Relaxed structures from a DFT study of a regular Si-O bond near the interface of SiO2 on Si0.75Ge0.25(001) strained to Si

They can include metastable forms and reference structures, such as a clean host or a free molecule. Learned potentials proposed many of the starting structures, and made any amorphous part.

A reaction's end (Ge20H8O69Si113), relaxed in r2SCAN:
210
Lattice="10.8886 0 0 0 10.8886 0 0.5327 0.1803 30.2467" pbc="T T T"
O 2.819 8.201 0.149
O 8.331 2.713 0.245
Si 4.404 4.12 0.635
Si 1.661 7.106 0.592
Si 3.941 9.323 0.625
Si 1.285 1.284 0.705
Si 9.147 9.108 0.743
Si 7.253 1.57 0.758
Si 9.446 3.784 0.833
Si 7.457 7.382 0.756
Si 2.815 5.42 1.844
Si 5.585 8.208 1.938
Si 2.831 0.044 1.965
Si 5.686 2.774 2.049
Si 8.325 5.528 1.963
Si 0.1 8.207 1.962
Si 8.295 10.854 2.09
Si 0.051 2.612 2.174
Si 4.219 1.408 3.32
Si 1.505 4.075 3.315
Si 4.208 6.78 3.255
Si 1.475 9.558 3.339
Si 7.004 4.155 3.393
Si 9.705 6.81 3.372
Si 6.856 9.555 3.404
Si 9.617 1.282 3.514
Si 2.875 8.176 4.649
Si 2.88 2.764 4.706
Ge 5.538 5.451 4.739
Si 8.301 8.191 4.706
Si 8.316 2.76 4.775
Ge 0.144 5.415 4.756
Ge 0.129 10.825 4.836
Ge 5.512 10.915 4.785
Ge 1.524 1.399 6.146
Ge 1.541 6.838 6.125
Ge 6.949 6.844 6.141
Si 4.159 9.504 6.136
Ge 6.935 1.414 6.171
Si 4.196 4.082 6.152
Si 9.667 4.063 6.175
Si 9.615 9.481 6.186
Si 5.553 2.761 7.546
Si 8.308 5.433 7.517
Si 2.874 5.45 7.537
Si 5.548 8.198 7.523
Si 11.009 8.157 7.527
Si 2.849 10.877 7.527
Si 8.297 10.89 7.542
Si 11.02 2.729 7.553
Si 4.19 1.384 8.868
Si 9.643 1.373 8.913
Si 1.518 4.073 8.89
Si 6.954 4.087 8.897
Si 4.209 6.834 8.906
Si 9.656 6.794 8.878
Si 1.482 9.518 8.884
Si 6.92 9.539 8.891
Si 8.3 8.166 10.216
Si 2.887 2.742 10.267
Si 8.304 2.749 10.29
Ge 5.577 5.442 10.288
Ge 11.008 5.406 10.269
Si 2.854 8.203 10.272
Ge 5.529 10.913 10.267
Ge 10.999 10.863 10.293
Si 9.6 9.475 11.643
Ge 1.538 1.374 11.678
Ge 6.895 1.419 11.701
Si 4.223 4.071 11.692
Si 9.661 4.066 11.703
Ge 1.518 6.795 11.672
Ge 6.981 6.835 11.695
Si 4.17 9.57 11.681
Si 11.044 2.721 13.048
Si 10.94 8.106 13.006
Si 5.56 8.239 12.996
Si 8.228 10.826 12.985
Si 2.915 5.435 13.067
Si 8.339 5.434 13.096
Si 2.863 10.907 13.133
Si 5.54 2.786 13.16
Si 9.611 1.29 14.249
Si 1.423 9.433 14.314
Si 1.56 4.06 14.409
Si 4.272 6.889 14.372
Si 6.884 9.53 14.428
Si 6.981 4.138 14.503
Si 9.651 6.803 14.499
Si 4.188 1.423 14.56
Si 10.901 10.754 15.586
Si 8.38 2.654 15.7
Si 2.809 8.162 15.701
Ge 11.095 5.414 15.818
Ge 5.774 5.742 15.844
Si 8.276 8.222 15.804
Si 3.03 2.976 15.947
Ge 5.584 10.921 15.903
O 1.077 0.892 16.297
Si 10.081 3.62 16.982
Si 4.213 4.605 17.086
Si 1.819 6.578 17.124
Si 3.961 9.618 17.092
Si 9.423 9.759 17.096
Si 7.304 1.165 17.15
Si 0.814 2.007 17.444
O 2.322 2.626 17.447
Ge 6.942 7.184 17.501
O 3.032 5.609 17.652
O 8.374 10.909 17.651
H 3.03 10.543 17.798
H 9.651 3.987 18.343
O 5.022 3.984 18.356
O 1.11 7.221 18.441
O 9.999 8.973 18.42
O 6.809 2.016 18.452
Si 5.345 8.574 18.608
O 11.207 1.209 18.763
Si 6.329 3.415 19.11
O 7.556 4.483 19.146
O 9.596 6.425 19.194
Si 10.637 7.68 19.172
Si 8.014 6.037 19.382
O 5.946 9.865 19.452
O 4.757 7.546 19.756
Si 10.927 1.248 20.352
O 5.864 3.123 20.615
O 9.336 1.196 20.717
O 11.046 8.147 20.666
O 0.68 2.619 20.883
Si 5.643 10.428 20.947
O 4.649 0.809 21
O 7.746 6.339 20.97
O 0.704 10.79 20.976
O 3.269 2.999 21.21
Si 4.563 7.69 21.364
Si 4.72 2.362 21.457
O 1.599 4.983 21.624
Si 10.934 9.452 21.616
O 7.039 10.917 21.571
O 3.038 7.29 21.719
Si 8.597 0.272 21.838
Si 1.795 3.363 21.777
O 4.933 9.22 21.772
O 9.351 9.728 21.861
O 5.519 6.694 22.192
Si 7.013 6.126 22.406
Si 2.337 6.091 22.546
O 6.968 4.567 22.865
H 10.131 4.929 22.923
O 5.197 2.539 22.997
O 0.78 9.176 23.019
H 9.605 4.436 23.1
O 8.745 0.984 23.274
O 1.555 2.822 23.277
O 3.481 5.266 23.342
O 7.696 6.98 23.602
O 1.34 6.702 23.655
Si 6.194 3.512 23.831
H 1.991 3.243 24.026
Si 0.661 8.067 24.185
O 10.016 7.743 24.486
Si 8.089 1.221 24.724
O 7.206 2.577 24.671
O 5.333 4.37 24.902
Si 3.917 5.134 24.883
Si 8.576 7.227 24.937
O 7.184 10.813 25.135
O 2.739 4.221 25.535
O 1.357 8.612 25.519
O 4.04 6.587 25.563
O 9.315 1.448 25.753
O 8.706 5.825 25.753
O 7.957 8.382 25.902
O 5.436 8.842 25.944
Si 6.881 9.571 26.143
H 2.816 10.607 26.07
O 0.752 2.704 26.384
Si 4.541 7.678 26.652
Si 2.139 9.448 26.66
Si 2.028 3.584 26.839
Si 10.151 2.249 26.872
O 9.351 3.623 27.218
Si 8.962 5.202 27.226
O 3.249 8.421 27.29
O 3.112 2.637 27.57
O 6.924 10.204 27.642
O 5.281 4.174 27.653
O 1.625 4.804 27.809
O 5.402 6.855 27.762
O 1.087 9.974 27.775
O 10.177 6.046 27.922
O 5.367 1.466 27.967
O 10.348 1.207 28.105
O 7.599 5.372 28.071
Si 4.563 2.839 28.248
Si 6.016 5.465 28.333
Si 6.153 0.252 28.714
Si 0.576 5.551 28.782
Si 11.02 10.783 28.798
O 9.912 9.761 29.41
O 1.378 6.755 29.504
O 5.104 10.211 29.53
H 7.707 7.332 29.567
O 7.222 0.953 29.695
O 4.415 3.132 29.837
O 10.917 4.474 29.846
O 5.756 5.384 29.939
H 2.341 2.413 29.966
O 0.961 0.352 30.104

A reaction's end (Ge20H8O69Si113), relaxed in r2SCAN:
210
Lattice="10.8886 0 0 0 10.8886 0 0.5327 0.1803 30.2467" pbc="T T T"
O 2.823 8.204 0.148
O 8.332 2.716 0.251
Si 4.398 4.126 0.625
Si 1.662 7.113 0.594
Si 3.941 9.328 0.627
Si 1.278 1.288 0.694
Si 7.253 1.57 0.754
Si 9.438 3.79 0.849
Si 7.462 7.382 0.766
Si 9.149 9.103 0.754
Si 2.822 5.428 1.843
Si 5.593 8.217 1.939
Si 2.83 0.051 1.957
Si 5.686 2.779 2.038
Si 8.328 5.533 1.98
Si 0.108 8.212 1.969
Si 8.303 10.86 2.089
Si 0.065 2.625 2.172
Si 4.227 1.411 3.314
Si 1.52 4.084 3.318
Si 4.223 6.785 3.251
Si 1.488 9.564 3.338
Si 7.008 4.153 3.393
Si 9.72 6.813 3.379
Si 6.87 9.56 3.405
Si 9.634 1.286 3.509
Si 2.9 8.187 4.643
Si 2.9 2.772 4.704
Ge 5.555 5.459 4.737
Si 8.322 8.2 4.708
Ge 5.532 0.038 4.782
Si 8.337 2.767 4.77
Ge 0.168 5.427 4.763
Ge 0.149 10.835 4.834
Ge 1.549 1.406 6.145
Si 4.222 4.088 6.149
Ge 6.974 6.847 6.138
Ge 1.576 6.851 6.124
Si 4.186 9.51 6.132
Ge 6.964 1.42 6.17
Si 9.692 4.068 6.173
Si 9.644 9.488 6.185
Si 5.588 2.773 7.542
Si 8.34 5.443 7.515
Si 2.912 5.463 7.533
Si 0.163 8.174 7.525
Si 5.582 8.207 7.52
Si 2.882 10.886 7.523
Si 8.335 10.901 7.54
Si 0.164 2.741 7.553
Si 4.229 1.391 8.858
Si 9.682 1.383 8.916
Si 1.56 4.086 8.883
Si 6.993 4.094 8.898
Si 4.252 6.841 8.908
Si 9.707 6.801 8.863
Si 1.521 9.537 8.891
Si 6.965 9.543 8.882
Si 8.369 8.183 10.198
Si 2.936 2.759 10.254
Si 8.346 2.758 10.293
Ge 11.051 5.415 10.263
Ge 5.633 5.458 10.294
Si 2.894 8.211 10.268
Ge 5.578 10.925 10.25
Ge 11.054 10.896 10.308
Si 9.653 9.497 11.641
Ge 1.594 1.425 11.694
Ge 6.939 1.42 11.699
Si 4.274 4.075 11.683
Si 9.718 4.068 11.702
Ge 1.552 6.808 11.668
Ge 7.085 6.836 11.677
Si 4.227 9.576 11.657
Si 5.666 8.256 12.936
Si 2.951 5.432 13.045
Si 10.983 8.127 13.011
Si 8.285 10.843 12.989
Si 11.093 2.759 13.091
Si 8.431 5.436 13.109
Si 2.936 10.934 13.104
Si 5.597 2.795 13.158
Si 9.665 1.296 14.277
Si 4.391 6.868 14.252
Si 1.492 9.476 14.271
Si 6.948 9.532 14.418
Si 1.593 4.132 14.467
Si 7.076 4.114 14.498
Si 9.726 6.817 14.536
Si 4.255 1.422 14.556
Si 3.011 8.234 15.51
Si 10.952 10.734 15.596
Si 8.479 2.676 15.768
Ge 5.817 5.708 15.772
Si 8.282 8.187 15.817
Si 3.041 2.942 15.93
Ge 5.692 10.943 15.896
Ge 0.342 5.571 15.957
O 1.051 0.933 16.319
Si 10.158 3.733 17.036
Si 4.285 4.534 17.002
Si 4.036 9.659 17.032
Si 2.169 6.782 17.087
Si 9.495 9.667 17.097
Si 7.417 1.125 17.197
Si 0.828 2.05 17.471
O 2.359 2.615 17.451
Ge 6.864 7.153 17.478
O 3.187 5.606 17.604
H 3.052 10.604 17.621
O 8.477 10.842 17.684
O 5.059 3.835 18.247
O 2.162 7.876 18.339
O 10.126 8.786 18.34
H 9.686 4.082 18.392
O 6.865 1.9 18.53
Si 5.311 8.576 18.618
O 11.18 1.241 18.77
H 0.556 6.51 18.866
Si 6.306 3.305 19.109
O 7.498 4.402 19.163
H 2.352 7.508 19.212
Si 10.492 7.514 19.297
Si 7.739 5.991 19.423
O 9.261 6.489 19.434
O 5.936 9.844 19.48
O 4.728 7.558 19.798
Si 10.847 1.262 20.348
O 5.753 3.102 20.6
O 9.252 1.197 20.698
O 10.994 8.145 20.71
O 4.553 0.802 20.948
O 0.571 2.637 20.905
Si 5.572 10.44 20.947
O 7.343 6.284 20.973
O 0.623 10.805 20.975
O 3.161 2.993 21.229
Si 4.611 2.342 21.444
Si 4.474 7.722 21.402
O 1.496 4.999 21.611
O 2.926 7.288 21.648
Si 10.857 9.472 21.626
O 6.949 10.95 21.603
Si 8.517 0.288 21.836
Si 1.688 3.378 21.791
O 4.824 9.26 21.781
O 9.267 9.739 21.848
O 5.338 6.779 22.38
Si 2.236 6.107 22.528
Si 6.807 6.116 22.48
O 6.793 4.555 22.915
O 5.092 2.481 22.987
O 0.703 9.23 23.038
O 8.69 1.002 23.27
O 1.43 2.868 23.298
O 3.37 5.277 23.331
O 1.262 6.743 23.638
O 7.625 6.938 23.612
Si 6.057 3.455 23.853
H 1.855 3.298 24.048
Si 0.579 8.1 24.184
O 9.93 7.774 24.453
Si 8.03 1.215 24.723
O 7.093 2.536 24.681
O 5.171 4.287 24.921
Si 3.804 5.134 24.873
Si 8.517 7.21 24.933
O 7.161 10.78 25.125
O 2.597 4.263 25.523
O 1.267 8.614 25.534
O 3.995 6.582 25.55
O 8.71 5.809 25.74
O 9.251 1.473 25.753
O 7.889 8.34 25.918
O 5.382 8.846 25.947
H 2.775 10.587 26.035
Si 6.838 9.555 26.146
O 0.706 2.687 26.428
Si 4.49 7.673 26.644
Si 2.089 9.447 26.651
Si 10.093 2.246 26.89
Si 1.982 3.581 26.853
O 9.308 3.627 27.243
Si 8.95 5.212 27.227
O 3.191 8.409 27.275
O 3.119 2.654 27.523
O 5.299 4.176 27.648
O 6.9 10.202 27.636
O 5.354 6.856 27.755
O 1.067 10.003 27.777
O 1.616 4.786 27.853
O 10.175 6.049 27.912
O 5.357 1.472 27.969
O 10.274 1.189 28.111
O 7.586 5.425 28.059
Si 4.557 2.851 28.233
Si 6.002 5.481 28.328
Si 6.144 0.257 28.713
Si 0.563 5.562 28.795
Si 10.984 10.786 28.805
O 9.901 9.74 29.414
O 1.368 6.769 29.508
O 5.098 10.217 29.532
H 7.721 7.33 29.577
O 7.222 0.955 29.688
O 4.392 3.153 29.82
H 2.334 2.395 29.934
O 10.893 4.497 29.861
O 5.75 5.395 29.933
O 0.918 0.37 30.11

A reaction's end (Ge20H8O69Si113), relaxed in r2SCAN:
210
Lattice="10.8886 0 0 0 10.8886 0 0.5327 0.1803 30.2467" pbc="T T T"
O 2.821 8.194 0.149
O 8.329 2.709 0.24
Si 4.418 4.115 0.63
Si 1.666 7.097 0.595
Si 3.942 9.316 0.627
Si 1.296 1.271 0.701
Si 9.154 9.109 0.741
Si 7.254 1.565 0.759
Si 9.45 3.773 0.828
Si 7.462 7.379 0.754
Si 2.821 5.41 1.842
Si 5.587 8.2 1.939
Si 2.833 0.035 1.973
Si 8.33 5.522 1.96
Si 0.103 8.201 1.964
Si 5.688 2.769 2.053
Si 8.293 10.849 2.093
Si 0.046 2.591 2.169
Si 4.218 1.403 3.325
Si 1.502 4.062 3.309
Si 4.206 6.774 3.259
Si 1.472 9.552 3.345
Si 7.005 4.152 3.395
Si 9.703 6.805 3.373
Si 6.853 9.549 3.406
Si 9.61 1.275 3.523
Si 2.875 2.757 4.709
Ge 5.535 5.444 4.744
Si 2.869 8.168 4.657
Si 8.297 8.185 4.71
Si 8.309 2.756 4.783
Ge 0.141 5.404 4.755
Ge 0.122 10.817 4.843
Ge 5.508 10.908 4.79
Ge 1.531 6.829 6.133
Ge 6.942 6.84 6.147
Si 4.151 9.5 6.143
Ge 1.516 1.395 6.152
Ge 6.925 1.411 6.18
Si 4.188 4.076 6.157
Si 9.66 4.06 6.182
Si 9.605 9.475 6.195
Si 2.865 5.441 7.544
Si 8.298 5.43 7.525
Si 10.995 8.148 7.538
Si 5.538 8.193 7.531
Si 2.837 10.872 7.536
Si 11.01 2.723 7.561
Si 5.539 2.755 7.557
Si 8.284 10.885 7.55
Si 4.173 1.38 8.882
Si 9.629 1.369 8.921
Si 1.507 4.065 8.9
Si 6.941 4.086 8.905
Si 4.197 6.829 8.913
Si 9.639 6.789 8.895
Si 1.467 9.513 8.892
Si 6.905 9.536 8.902
Si 8.279 8.165 10.235
Si 2.866 2.733 10.287
Si 8.291 2.747 10.297
Ge 5.563 5.44 10.299
Ge 10.997 5.399 10.279
Si 2.838 8.197 10.279
Ge 5.508 10.905 10.282
Ge 10.979 10.856 10.303
Ge 1.511 1.361 11.698
Ge 6.879 1.418 11.704
Si 4.201 4.075 11.702
Si 9.65 4.061 11.714
Ge 1.499 6.795 11.683
Ge 6.952 6.842 11.716
Si 9.582 9.473 11.663
Si 4.143 9.561 11.697
Si 10.924 8.101 13.027
Si 5.521 8.237 13.033
Si 8.203 10.826 12.997
Si 11.018 2.707 13.073
Si 2.894 5.44 13.083
Si 8.336 5.447 13.094
Si 5.519 2.783 13.158
Si 2.82 10.877 13.155
Si 9.582 1.273 14.281
Si 1.542 4.059 14.419
Si 4.222 6.894 14.423
Si 1.384 9.408 14.377
Si 6.861 9.534 14.446
Si 4.154 1.407 14.538
Si 6.969 4.152 14.473
Si 9.635 6.811 14.526
Si 10.857 10.734 15.649
Si 8.343 2.679 15.685
Ge 11.076 5.407 15.841
Ge 5.785 5.749 15.823
Si 2.755 8.146 15.806
Si 8.271 8.252 15.827
Si 3.022 2.957 15.927
Ge 5.54 10.933 15.901
O 1.066 0.889 16.29
Si 10.052 3.612 16.981
Si 4.256 4.561 17.038
Si 7.23 1.228 17.131
Si 3.937 9.639 17.13
Si 1.792 6.499 17.223
Si 9.342 9.807 17.189
Si 0.801 2.015 17.425
O 2.308 2.635 17.432
Ge 6.924 7.194 17.492
H 11.15 7.833 17.493
O 3.075 5.546 17.599
O 8.291 10.986 17.622
H 3.016 10.561 17.852
O 5.03 3.996 18.351
H 9.64 3.972 18.35
O 6.787 2.048 18.468
Si 5.348 8.589 18.614
O 9.7 9.113 18.628
O 11.194 1.227 18.749
O 1.283 6.661 18.866
Si 10.635 7.753 18.961
Si 6.336 3.455 19.117
O 7.564 4.518 19.14
O 9.6 6.475 19.131
Si 8.034 6.076 19.358
O 5.971 9.874 19.449
H 1.658 6.118 19.582
O 4.764 7.568 19.776
Si 10.944 1.309 20.339
O 11.199 8.265 20.431
O 5.861 3.182 20.623
O 9.365 1.256 20.741
O 0.694 2.712 20.808
Si 5.69 10.45 20.941
O 4.693 0.83 20.988
O 7.784 6.36 20.956
O 0.754 10.882 20.985
O 3.275 2.986 21.243
Si 4.617 7.721 21.388
Si 4.744 2.378 21.459
O 1.694 5.068 21.501
Si 10.991 9.473 21.48
O 7.085 10.944 21.557
Si 1.8 3.432 21.728
O 9.404 9.719 21.744
Si 8.65 0.261 21.816
O 3.09 7.339 21.763
O 4.998 9.246 21.789
O 5.562 6.703 22.201
Si 7.063 6.138 22.394
Si 2.377 6.12 22.545
O 7.026 4.578 22.857
O 0.801 9.124 22.89
O 5.231 2.551 22.994
O 1.443 2.997 23.237
O 8.805 0.897 23.289
O 3.487 5.25 23.334
O 1.337 6.687 23.633
O 7.759 6.99 23.584
Si 6.246 3.518 23.813
H 1.94 3.335 23.99
Si 0.686 8.092 24.118
O 10.052 7.801 24.499
O 7.259 2.564 24.63
Si 8.122 1.195 24.714
O 5.376 4.375 24.882
Si 3.948 5.119 24.873
Si 8.618 7.247 24.931
O 7.189 10.813 25.145
O 1.433 8.692 25.403
O 2.777 4.202 25.531
O 4.059 6.578 25.541
O 8.764 5.838 25.734
O 9.333 1.433 25.757
O 7.965 8.378 25.899
O 5.443 8.836 25.943
Si 6.888 9.566 26.146
H 2.861 10.648 26.122
O 0.767 2.702 26.367
Si 4.541 7.671 26.64
Si 2.155 9.465 26.625
Si 2.043 3.578 26.832
Si 10.168 2.248 26.866
O 9.368 3.626 27.203
Si 8.98 5.205 27.211
O 3.235 8.407 27.257
O 3.114 2.63 27.578
O 5.284 4.165 27.642
O 6.927 10.191 27.648
O 1.056 9.947 27.718
O 1.627 4.803 27.792
O 5.389 6.846 27.758
O 10.181 6.044 27.933
O 5.373 1.456 27.962
O 7.599 5.377 28.027
O 10.371 1.214 28.105
Si 4.571 2.83 28.245
Si 6.02 5.458 28.318
Si 6.154 0.243 28.715
Si 0.585 5.54 28.781
Si 11.038 10.775 28.775
O 9.928 9.772 29.413
O 1.388 6.74 29.507
O 5.102 10.207 29.532
H 7.71 7.328 29.565
O 7.221 0.946 29.697
O 4.433 3.125 29.833
O 10.928 4.456 29.841
O 5.776 5.371 29.926
H 2.358 2.431 29.997
O 1.027 0.332 30.054

A reaction's end (Ge20H8O69Si113), relaxed in HSE06:
210
Lattice="10.8886 0 0 0 10.8886 0 0.5327 0.1803 30.2467" pbc="T T T"
O 2.827 8.194 0.176
O 8.329 2.715 0.274
Si 4.413 4.127 0.644
Si 1.67 7.099 0.612
Si 3.945 9.317 0.647
Si 1.29 1.274 0.717
Si 7.253 1.569 0.775
Si 7.469 7.382 0.784
Si 9.158 9.111 0.761
Si 9.446 3.781 0.856
Si 2.828 5.422 1.862
Si 2.826 0.032 1.982
Si 8.328 5.526 1.987
Si 0.105 8.201 1.976
Si 5.592 8.205 1.955
Si 5.683 2.771 2.058
Si 8.297 10.853 2.103
Si 0.057 2.605 2.182
Si 4.216 1.404 3.327
Si 1.512 4.07 3.32
Si 4.214 6.781 3.27
Si 7.002 4.15 3.403
Si 9.708 6.809 3.384
Si 1.476 9.549 3.354
Si 6.861 9.553 3.413
Si 9.62 1.28 3.523
Si 2.883 2.762 4.712
Ge 5.54 5.448 4.749
Si 2.879 8.173 4.659
Si 8.305 8.19 4.711
Si 8.318 2.758 4.78
Ge 0.15 5.41 4.761
Ge 0.129 10.82 4.844
Ge 5.513 10.914 4.788
Ge 1.544 6.834 6.131
Ge 6.952 6.842 6.146
Si 4.16 9.502 6.141
Ge 1.525 1.397 6.15
Ge 6.936 1.412 6.175
Si 4.195 4.079 6.158
Si 9.668 4.06 6.178
Si 9.614 9.478 6.193
Si 5.553 2.759 7.547
Si 2.876 5.446 7.54
Si 8.311 5.43 7.517
Si 5.548 8.197 7.525
Si 11.009 8.154 7.528
Si 2.851 10.874 7.529
Si 8.297 10.887 7.543
Si 11.019 2.728 7.555
Si 4.19 1.383 8.864
Si 9.641 1.372 8.91
Si 1.518 4.07 8.888
Si 6.956 4.084 8.893
Si 4.209 6.834 8.904
Si 9.656 6.792 8.875
Si 1.482 9.514 8.88
Si 6.921 9.536 8.889
Si 8.3 8.163 10.209
Si 2.887 2.74 10.26
Si 8.303 2.747 10.284
Ge 5.578 5.44 10.28
Ge 11.008 5.406 10.264
Si 2.853 8.202 10.267
Ge 5.529 10.912 10.263
Ge 10.999 10.861 10.285
Si 9.599 9.473 11.633
Ge 1.538 1.371 11.668
Ge 6.894 1.418 11.698
Si 4.222 4.069 11.681
Si 9.658 4.065 11.693
Ge 1.517 6.795 11.668
Ge 6.98 6.834 11.686
Si 4.165 9.569 11.672
Si 11.042 2.72 13.03
Si 10.937 8.11 12.998
Si 5.554 8.238 12.982
Si 8.229 10.82 12.974
Si 2.918 5.431 13.056
Si 8.337 5.432 13.082
Si 2.861 10.905 13.124
Si 5.534 2.786 13.151
Si 9.614 1.289 14.23
Si 1.423 9.436 14.306
Si 1.557 4.056 14.387
Si 4.269 6.888 14.358
Si 6.878 9.527 14.411
Si 4.181 1.422 14.547
Si 6.976 4.138 14.485
Si 9.643 6.805 14.481
Si 10.895 10.754 15.572
Si 8.376 2.651 15.668
Si 2.809 8.159 15.687
Ge 11.093 5.414 15.786
Ge 5.771 5.744 15.829
Si 8.258 8.213 15.787
Si 3.016 2.974 15.929
Ge 5.58 10.918 15.884
O 1.058 0.877 16.314
Si 10.072 3.624 16.945
Si 7.302 1.167 17.122
Si 4.204 4.601 17.063
Si 1.813 6.573 17.101
Si 3.961 9.614 17.079
Si 9.407 9.753 17.064
Si 0.8 2.016 17.434
O 2.306 2.629 17.423
Ge 6.933 7.181 17.496
O 3.025 5.605 17.626
O 8.368 10.909 17.617
H 3.029 10.54 17.776
O 5.023 3.984 18.327
H 9.627 4.008 18.295
O 6.811 2.029 18.416
O 1.094 7.212 18.411
O 9.99 8.962 18.377
Si 5.337 8.575 18.607
O 11.189 1.259 18.772
Si 6.323 3.416 19.087
O 7.548 4.485 19.137
Si 10.629 7.683 19.145
O 9.587 6.431 19.189
Si 8.011 6.033 19.38
O 5.933 9.867 19.446
O 4.754 7.554 19.759
Si 10.919 1.272 20.359
O 5.85 3.116 20.584
O 11.047 8.17 20.627
O 9.334 1.216 20.735
O 0.676 2.631 20.907
Si 5.638 10.43 20.94
O 4.645 0.808 20.994
O 7.747 6.326 20.968
O 0.697 10.805 20.958
O 3.266 2.999 21.207
Si 4.715 2.361 21.441
Si 4.569 7.697 21.365
O 1.605 4.985 21.648
Si 10.929 9.463 21.586
O 7.038 10.917 21.555
O 3.05 7.286 21.723
Si 8.591 0.271 21.834
Si 1.801 3.365 21.791
O 4.93 9.227 21.769
O 9.348 9.732 21.828
O 5.538 6.717 22.194
Si 7.022 6.131 22.408
Si 2.341 6.101 22.558
O 6.954 4.576 22.87
H 10.127 4.853 22.932
O 5.201 2.541 22.974
O 0.768 9.184 22.989
H 9.608 4.344 23.09
O 8.733 0.951 23.283
O 1.577 2.817 23.288
O 3.48 5.284 23.361
O 7.724 6.972 23.601
O 1.34 6.726 23.651
Si 6.184 3.508 23.822
H 1.996 3.247 24.038
Si 0.663 8.095 24.172
O 10.025 7.772 24.499
Si 8.083 1.219 24.726
O 7.2 2.571 24.65
O 5.316 4.342 24.903
Si 3.915 5.129 24.897
Si 8.589 7.24 24.94
O 7.177 10.824 25.164
O 2.728 4.231 25.548
O 1.373 8.662 25.486
O 4.061 6.576 25.579
O 9.311 1.468 25.744
O 8.734 5.848 25.766
O 7.951 8.392 25.894
O 5.437 8.839 25.969
H 2.837 10.628 26.107
Si 6.877 9.575 26.16
O 0.755 2.701 26.4
Si 4.54 7.673 26.667
Si 2.143 9.46 26.66
Si 10.149 2.252 26.872
Si 2.027 3.585 26.852
O 9.358 3.631 27.218
Si 8.973 5.21 27.233
O 3.236 8.412 27.28
O 3.121 2.649 27.576
O 5.301 4.169 27.667
O 6.914 10.204 27.659
O 1.616 4.793 27.829
O 5.392 6.85 27.782
O 1.077 9.968 27.769
O 10.182 6.043 27.946
O 5.361 1.466 28
O 10.336 1.194 28.091
O 7.603 5.387 28.064
Si 4.567 2.846 28.262
Si 6.024 5.465 28.343
Si 6.152 0.252 28.736
Si 0.578 5.544 28.805
Si 11.019 10.782 28.795
O 9.924 9.763 29.43
O 1.39 6.737 29.53
H 7.724 7.322 29.598
O 5.112 10.212 29.561
O 7.222 0.954 29.713
O 4.407 3.155 29.844
O 10.913 4.477 29.872
O 5.774 5.38 29.948
H 2.381 2.405 30.003
O 0.969 0.368 30.085
